Relaxed structures from a DFT study of CH2N adsorbed on Si-terminated NiSi2(111)

They can include metastable forms and reference structures, such as a clean host or a free molecule. Learned potentials proposed many of the starting structures, and made any amorphous part.

A slab (CH2NNi36Si72), relaxed in rev-vdW-DF2 with the first 54 atoms held:
112
Lattice="11.5344 0 0 -5.7672 9.9891 0 0 0 27.5" pbc="T T F"
Si 0 2.22 6
Si 3.845 2.22 6
Si 7.69 2.22 6
Si -1.922 5.55 6
Si 1.922 5.55 6
Si 5.767 5.55 6
Si -3.845 8.879 6
Si 0 8.879 6
Si 3.845 8.879 6
Ni 1.922 1.11 6.785
Ni 5.767 1.11 6.785
Ni 9.612 1.11 6.785
Ni 0 4.44 6.785
Ni 3.845 4.44 6.785
Ni 7.69 4.44 6.785
Ni -1.922 7.769 6.785
Ni 1.922 7.769 6.785
Ni 5.767 7.769 6.785
Si 0 0 7.57
Si 3.845 0 7.57
Si 7.69 0 7.57
Si -1.922 3.33 7.57
Si 1.922 3.33 7.57
Si 5.767 3.33 7.57
Si -3.845 6.659 7.57
Si 0 6.659 7.57
Si 3.845 6.659 7.57
Si 1.922 1.11 9.139
Si 5.767 1.11 9.139
Si 9.612 1.11 9.139
Si 0 4.44 9.139
Si 3.845 4.44 9.139
Si 7.69 4.44 9.139
Si -1.922 7.769 9.139
Si 1.922 7.769 9.139
Si 5.767 7.769 9.139
Ni 0 0 9.924
Ni 3.845 0 9.924
Ni 7.69 0 9.924
Ni -1.922 3.33 9.924
Ni 1.922 3.33 9.924
Ni 5.767 3.33 9.924
Ni -3.845 6.659 9.924
Ni 0 6.659 9.924
Ni 3.845 6.659 9.924
Si 0 2.22 10.709
Si 3.845 2.22 10.709
Si 7.69 2.22 10.709
Si -1.922 5.55 10.709
Si 1.922 5.55 10.709
Si 5.767 5.55 10.709
Si -3.845 8.879 10.709
Si 0 8.879 10.709
Si 3.845 8.879 10.709
Si -1.901 3.299 12.269
Si 1.974 3.3 12.276
Si 5.797 3.312 12.282
Si -3.838 6.655 12.261
Si 0.037 6.656 12.269
Si 3.887 6.663 12.281
Si -1.892 9.972 12.282
Si 1.95 9.973 12.274
Si 5.785 9.951 12.281
Ni 0.038 2.164 13.037
Ni 1.989 5.544 13.037
Ni -1.932 5.555 13.007
Ni 3.889 2.194 13.077
Ni 7.723 2.201 13.065
Ni 5.802 5.533 13.082
Ni -3.813 8.857 13.082
Ni 0.033 8.86 13.065
Ni 3.853 8.874 13.126
Si 0.025 4.425 13.623
Si 1.962 1.084 13.862
Si 5.819 1.08 13.878
Si 9.643 1.11 13.923
Si 3.886 4.418 13.862
Si 7.72 4.416 13.874
Si 1.937 7.742 13.923
Si -1.887 7.754 13.874
Si 5.79 7.756 13.882
Si -1.906 5.54 15.335
Si 0.064 2.149 15.42
Si 2.015 5.529 15.42
Si 3.927 2.172 15.469
Si 7.736 2.192 15.461
Si 5.836 5.525 15.472
Si -3.79 8.831 15.472
Si 0.047 8.852 15.461
Si 3.861 8.869 15.527
Ni 0.057 4.406 15.783
Ni 1.998 1.068 16.171
Ni 5.83 1.073 16.181
Ni 3.918 4.394 16.172
Ni 7.787 4.42 16.201
Ni -1.857 7.694 16.201
Ni 5.796 7.752 16.186
Ni 9.677 1.146 16.27
Ni 1.924 7.695 16.27
Si 1.929 3.325 16.851
Si 5.843 3.302 16.913
Si -3.802 6.634 16.941
Si 3.89 6.607 16.933
Si -1.861 9.937 16.913
Si -5.7 9.975 16.933
Si 1.968 9.962 16.945
Si -1.722 3.518 17.03
Si -0.063 6.39 17.032
N -0.326 4.626 17.757
C 0.848 3.947 18.39
H 0.521 3.102 19.016
H 1.415 4.65 19.021

A slab (CH2NNi36Si72), relaxed in rev-vdW-DF2 with the first 54 atoms held:
112
Lattice="11.5344 0 0 -5.7672 9.9891 0 0 0 27.5" pbc="T T F"
Si 0 2.22 6
Si 3.845 2.22 6
Si 7.69 2.22 6
Si -1.922 5.55 6
Si 1.922 5.55 6
Si 5.767 5.55 6
Si -3.845 8.879 6
Si 0 8.879 6
Si 3.845 8.879 6
Ni 1.922 1.11 6.785
Ni 5.767 1.11 6.785
Ni 9.612 1.11 6.785
Ni 0 4.44 6.785
Ni 3.845 4.44 6.785
Ni 7.69 4.44 6.785
Ni -1.922 7.769 6.785
Ni 1.922 7.769 6.785
Ni 5.767 7.769 6.785
Si 0 0 7.57
Si 3.845 0 7.57
Si 7.69 0 7.57
Si -1.922 3.33 7.57
Si 1.922 3.33 7.57
Si 5.767 3.33 7.57
Si -3.845 6.659 7.57
Si 0 6.659 7.57
Si 3.845 6.659 7.57
Si 1.922 1.11 9.139
Si 5.767 1.11 9.139
Si 9.612 1.11 9.139
Si 0 4.44 9.139
Si 3.845 4.44 9.139
Si 7.69 4.44 9.139
Si -1.922 7.769 9.139
Si 1.922 7.769 9.139
Si 5.767 7.769 9.139
Ni 0 0 9.924
Ni 3.845 0 9.924
Ni 7.69 0 9.924
Ni -1.922 3.33 9.924
Ni 1.922 3.33 9.924
Ni 5.767 3.33 9.924
Ni -3.845 6.659 9.924
Ni 0 6.659 9.924
Ni 3.845 6.659 9.924
Si 0 2.22 10.709
Si 3.845 2.22 10.709
Si 7.69 2.22 10.709
Si -1.922 5.55 10.709
Si 1.922 5.55 10.709
Si 5.767 5.55 10.709
Si -3.845 8.879 10.709
Si 0 8.879 10.709
Si 3.845 8.879 10.709
Si -1.89 3.311 12.272
Si 1.955 3.309 12.265
Si 5.8 3.311 12.273
Si -3.811 6.64 12.277
Si 0.033 6.641 12.275
Si 3.878 6.638 12.272
Si -5.734 9.968 12.272
Si -1.889 9.967 12.274
Si 1.956 9.97 12.278
Ni 0.04 2.2 13.059
Ni 3.876 2.201 13.057
Ni 7.724 2.202 13.06
Ni -1.883 5.526 13.064
Ni 1.957 5.521 13.058
Ni 5.801 5.527 13.064
Ni -3.809 8.861 13.064
Ni 0.036 8.858 13.068
Ni 3.883 8.855 13.059
Si 5.804 1.09 13.836
Si 9.649 1.086 13.834
Si 1.962 7.744 13.836
Si 1.961 1.089 13.856
Si 0.039 4.416 13.857
Si 3.882 4.416 13.853
Si 7.729 4.419 13.855
Si -1.886 7.746 13.857
Si 5.807 7.747 13.854
Si 0.055 2.186 15.436
Si 3.9 2.187 15.435
Si -1.858 5.514 15.449
Si 1.979 5.516 15.435
Si 5.819 5.513 15.447
Si -3.785 8.854 15.449
Si 7.746 2.196 15.457
Si 0.054 8.844 15.47
Si 3.911 8.84 15.455
Ni 5.816 1.084 16.121
Ni 9.672 1.077 16.113
Ni 1.983 7.726 16.12
Ni 1.979 1.08 16.168
Ni 0.06 4.405 16.168
Ni 3.899 4.405 16.163
Ni 7.749 4.415 16.163
Ni -1.869 7.734 16.165
Ni 5.834 7.733 16.16
Si -1.867 3.276 16.893
Si 1.979 3.297 16.863
Si 5.824 3.286 16.893
Si -3.787 6.627 16.87
Si 0.07 6.636 16.899
Si 3.892 6.633 16.892
Si 1.963 9.944 16.92
Si -5.728 9.965 16.892
Si -1.853 9.964 16.9
N 1.824 9.878 18.66
H 9.326 0.884 19.302
C 8.385 0.348 19.539
H 8.147 0.222 20.608

A slab (CH2NNi36Si72), relaxed in rev-vdW-DF2 with the first 54 atoms held:
112
Lattice="11.5344 0 0 -5.7672 9.9891 0 0 0 27.5" pbc="T T F"
Si 0 2.22 6
Si 3.845 2.22 6
Si 7.69 2.22 6
Si -1.922 5.55 6
Si 1.922 5.55 6
Si 5.767 5.55 6
Si -3.845 8.879 6
Si 0 8.879 6
Si 3.845 8.879 6
Ni 1.922 1.11 6.785
Ni 5.767 1.11 6.785
Ni 9.612 1.11 6.785
Ni 0 4.44 6.785
Ni 3.845 4.44 6.785
Ni 7.69 4.44 6.785
Ni -1.922 7.769 6.785
Ni 1.922 7.769 6.785
Ni 5.767 7.769 6.785
Si 0 0 7.57
Si 3.845 0 7.57
Si 7.69 0 7.57
Si -1.922 3.33 7.57
Si 1.922 3.33 7.57
Si 5.767 3.33 7.57
Si -3.845 6.659 7.57
Si 0 6.659 7.57
Si 3.845 6.659 7.57
Si 1.922 1.11 9.139
Si 5.767 1.11 9.139
Si 9.612 1.11 9.139
Si 0 4.44 9.139
Si 3.845 4.44 9.139
Si 7.69 4.44 9.139
Si -1.922 7.769 9.139
Si 1.922 7.769 9.139
Si 5.767 7.769 9.139
Ni 0 0 9.924
Ni 3.845 0 9.924
Ni 7.69 0 9.924
Ni -1.922 3.33 9.924
Ni 1.922 3.33 9.924
Ni 5.767 3.33 9.924
Ni -3.845 6.659 9.924
Ni 0 6.659 9.924
Ni 3.845 6.659 9.924
Si 0 2.22 10.709
Si 3.845 2.22 10.709
Si 7.69 2.22 10.709
Si -1.922 5.55 10.709
Si 1.922 5.55 10.709
Si 5.767 5.55 10.709
Si -3.845 8.879 10.709
Si 0 8.879 10.709
Si 3.845 8.879 10.709
Si -1.897 3.311 12.267
Si 1.956 3.311 12.274
Si 5.806 3.324 12.267
Si -3.824 6.636 12.283
Si 0.028 6.64 12.273
Si 3.876 6.639 12.273
Si -5.738 9.958 12.278
Si -1.893 9.966 12.28
Si 1.952 9.969 12.276
Ni 0.023 2.196 13.041
Ni 3.902 2.214 13.037
Ni 1.955 5.529 13.047
Ni 7.722 2.204 13.063
Ni -1.89 5.521 13.066
Ni 5.784 5.531 13.094
Ni -3.817 8.847 13.071
Ni 0.032 8.858 13.061
Ni 3.875 8.855 13.065
Si 1.975 1.094 13.782
Si 9.646 1.089 13.839
Si 5.803 1.09 13.858
Si 0.038 4.413 13.859
Si 3.864 4.413 13.894
Si 7.716 4.423 13.867
Si -1.885 7.739 13.858
Si 1.953 7.74 13.859
Si 5.795 7.754 13.888
Si 0.056 2.161 15.399
Si 3.928 2.2 15.411
Si 7.737 2.199 15.444
Si 1.961 5.55 15.425
Si 0.043 8.845 15.442
Si -1.871 5.485 15.455
Si 5.775 5.516 15.486
Si -3.798 8.819 15.472
Si 3.87 8.838 15.459
Ni 2.043 1.05 16.01
Ni 9.659 1.079 16.125
Ni 5.83 1.088 16.166
Ni 0.074 4.365 16.172
Ni 3.829 4.378 16.226
Ni 7.716 4.411 16.173
Ni -1.865 7.697 16.162
Ni 1.952 7.746 16.168
Ni 5.79 7.752 16.206
Si 0.07 0.034 16.917
Si -1.881 3.29 16.905
Si 5.794 3.296 16.93
Si -3.812 6.629 16.904
Si 0.057 6.589 16.898
Si 3.861 6.62 16.926
Si -1.829 9.934 16.901
Si 1.985 9.97 16.888
Si 1.93 3.239 17.058
N 1.901 1.754 17.924
C 0.844 0.953 18.505
H 0.068 1.534 19.036
H 1.254 0.19 19.189

A slab (CH2NNi36Si72), relaxed in rev-vdW-DF2 with the first 54 atoms held:
112
Lattice="11.5344 0 0 -5.7672 9.9891 0 0 0 27.5" pbc="T T F"
Si 0 2.22 6
Si 3.845 2.22 6
Si 7.69 2.22 6
Si -1.922 5.55 6
Si 1.922 5.55 6
Si 5.767 5.55 6
Si -3.845 8.879 6
Si 0 8.879 6
Si 3.845 8.879 6
Ni 1.922 1.11 6.785
Ni 5.767 1.11 6.785
Ni 9.612 1.11 6.785
Ni 0 4.44 6.785
Ni 3.845 4.44 6.785
Ni 7.69 4.44 6.785
Ni -1.922 7.769 6.785
Ni 1.922 7.769 6.785
Ni 5.767 7.769 6.785
Si 0 0 7.57
Si 3.845 0 7.57
Si 7.69 0 7.57
Si -1.922 3.33 7.57
Si 1.922 3.33 7.57
Si 5.767 3.33 7.57
Si -3.845 6.659 7.57
Si 0 6.659 7.57
Si 3.845 6.659 7.57
Si 1.922 1.11 9.139
Si 5.767 1.11 9.139
Si 9.612 1.11 9.139
Si 0 4.44 9.139
Si 3.845 4.44 9.139
Si 7.69 4.44 9.139
Si -1.922 7.769 9.139
Si 1.922 7.769 9.139
Si 5.767 7.769 9.139
Ni 0 0 9.924
Ni 3.845 0 9.924
Ni 7.69 0 9.924
Ni -1.922 3.33 9.924
Ni 1.922 3.33 9.924
Ni 5.767 3.33 9.924
Ni -3.845 6.659 9.924
Ni 0 6.659 9.924
Ni 3.845 6.659 9.924
Si 0 2.22 10.709
Si 3.845 2.22 10.709
Si 7.69 2.22 10.709
Si -1.922 5.55 10.709
Si 1.922 5.55 10.709
Si 5.767 5.55 10.709
Si -3.845 8.879 10.709
Si 0 8.879 10.709
Si 3.845 8.879 10.709
Si -1.891 3.309 12.265
Si 1.955 3.312 12.273
Si 5.799 3.311 12.272
Si -3.812 6.641 12.275
Si 0.033 6.639 12.272
Si 3.878 6.64 12.277
Si -5.734 9.968 12.274
Si -1.889 9.97 12.278
Si 1.956 9.968 12.272
Ni 0.03 2.201 13.056
Ni 3.879 2.203 13.06
Ni 7.729 2.201 13.059
Ni -1.888 5.521 13.058
Ni 1.956 5.528 13.064
Ni 5.806 5.526 13.064
Ni -3.809 8.858 13.068
Ni 0.037 8.855 13.059
Ni 3.88 8.862 13.064
Si 1.959 1.09 13.835
Si 5.803 1.086 13.835
Si -1.883 7.744 13.837
Si 9.649 1.089 13.856
Si 0.036 4.416 13.853
Si 3.883 4.419 13.855
Si 7.728 4.416 13.857
Si 1.962 7.747 13.854
Si 5.803 7.746 13.857
Si 0.053 2.188 15.434
Si 7.744 2.187 15.436
Si -1.867 5.517 15.435
Si 1.973 5.513 15.447
Si 5.83 5.515 15.449
Si 3.903 8.854 15.449
Si 3.9 2.196 15.457
Si -3.792 8.845 15.47
Si 0.065 8.841 15.455
Ni 1.969 1.085 16.119
Ni 5.826 1.078 16.114
Ni -1.863 7.728 16.122
Ni 9.667 1.08 16.168
Ni 0.052 4.406 16.163
Ni 3.903 4.415 16.163
Ni 7.748 4.406 16.168
Ni 1.988 7.733 16.16
Ni 5.819 7.734 16.165
Si -1.867 3.297 16.863
Si 1.978 3.287 16.892
Si 5.821 3.277 16.893
Si -3.776 6.636 16.899
Si 0.046 6.634 16.892
Si 3.901 6.628 16.87
Si -1.884 9.946 16.921
Si -5.699 9.965 16.9
Si 1.96 9.965 16.893
N -2.033 9.885 18.66
H 5.456 0.907 19.312
C 4.517 0.364 19.544
H 4.272 0.239 20.611

A slab (CH2NNi36Si72), relaxed in rev-vdW-DF2 with the first 54 atoms held:
112
Lattice="11.5344 0 0 -5.7672 9.9891 0 0 0 27.5" pbc="T T F"
Si 0 2.22 6
Si 3.845 2.22 6
Si 7.69 2.22 6
Si -1.922 5.55 6
Si 1.922 5.55 6
Si 5.767 5.55 6
Si -3.845 8.879 6
Si 0 8.879 6
Si 3.845 8.879 6
Ni 1.922 1.11 6.785
Ni 5.767 1.11 6.785
Ni 9.612 1.11 6.785
Ni 0 4.44 6.785
Ni 3.845 4.44 6.785
Ni 7.69 4.44 6.785
Ni -1.922 7.769 6.785
Ni 1.922 7.769 6.785
Ni 5.767 7.769 6.785
Si 0 0 7.57
Si 3.845 0 7.57
Si 7.69 0 7.57
Si -1.922 3.33 7.57
Si 1.922 3.33 7.57
Si 5.767 3.33 7.57
Si -3.845 6.659 7.57
Si 0 6.659 7.57
Si 3.845 6.659 7.57
Si 1.922 1.11 9.139
Si 5.767 1.11 9.139
Si 9.612 1.11 9.139
Si 0 4.44 9.139
Si 3.845 4.44 9.139
Si 7.69 4.44 9.139
Si -1.922 7.769 9.139
Si 1.922 7.769 9.139
Si 5.767 7.769 9.139
Ni 0 0 9.924
Ni 3.845 0 9.924
Ni 7.69 0 9.924
Ni -1.922 3.33 9.924
Ni 1.922 3.33 9.924
Ni 5.767 3.33 9.924
Ni -3.845 6.659 9.924
Ni 0 6.659 9.924
Ni 3.845 6.659 9.924
Si 0 2.22 10.709
Si 3.845 2.22 10.709
Si 7.69 2.22 10.709
Si -1.922 5.55 10.709
Si 1.922 5.55 10.709
Si 5.767 5.55 10.709
Si -3.845 8.879 10.709
Si 0 8.879 10.709
Si 3.845 8.879 10.709
Si -1.887 3.314 12.274
Si 1.954 3.318 12.274
Si 5.795 3.312 12.265
Si -3.802 6.639 12.275
Si 0.039 6.636 12.274
Si 3.876 6.64 12.278
Si -5.732 9.981 12.274
Si -1.893 9.97 12.268
Si 1.955 9.964 12.265
Ni 7.714 2.193 13.033
Ni 0.039 2.218 13.082
Ni 3.877 2.201 13.059
Ni -1.87 5.526 13.083
Ni 1.953 5.527 13.092
Ni 5.812 5.53 13.058
Ni -3.811 8.86 13.059
Ni 0.034 8.858 13.057
Ni 3.887 8.868 13.058
Si 1.96 1.089 13.85
Si 5.795 1.084 13.837
Si 9.649 1.098 13.841
Si 3.891 4.421 13.846
Si 7.734 4.413 13.842
Si 5.806 7.748 13.85
Si -1.885 7.752 13.85
Si 1.967 7.756 13.844
Si 0.048 4.423 13.934
Si 7.659 2.142 15.384
Si 3.885 2.195 15.432
Si 5.839 5.526 15.438
Si -3.798 8.846 15.441
Si 0.049 8.832 15.431
Si 3.915 8.861 15.437
Si 0.05 2.199 15.455
Si -1.86 5.512 15.456
Si 1.979 5.521 15.482
Ni 9.639 1.096 16.145
Ni 3.93 4.419 16.143
Ni 7.745 4.375 16.145
Ni 2.001 7.762 16.141
Ni 1.959 1.079 16.151
Ni 5.775 1.052 16.156
Ni -1.88 7.724 16.152
Ni 5.832 7.744 16.159
Ni 0.074 4.419 16.276
Si 9.565 3.239 16.872
Si 2.066 3.283 16.931
Si 5.833 3.278 16.892
Si -3.798 6.607 16.912
Si 3.914 6.638 16.878
Si 0.084 6.715 16.933
Si -1.896 9.943 16.865
Si -5.733 9.964 16.914
Si 1.966 9.981 16.886
N -0.826 3.899 18.042
C -0.628 4.01 19.294
H 0.265 4.526 19.673
H -1.337 3.597 20.026
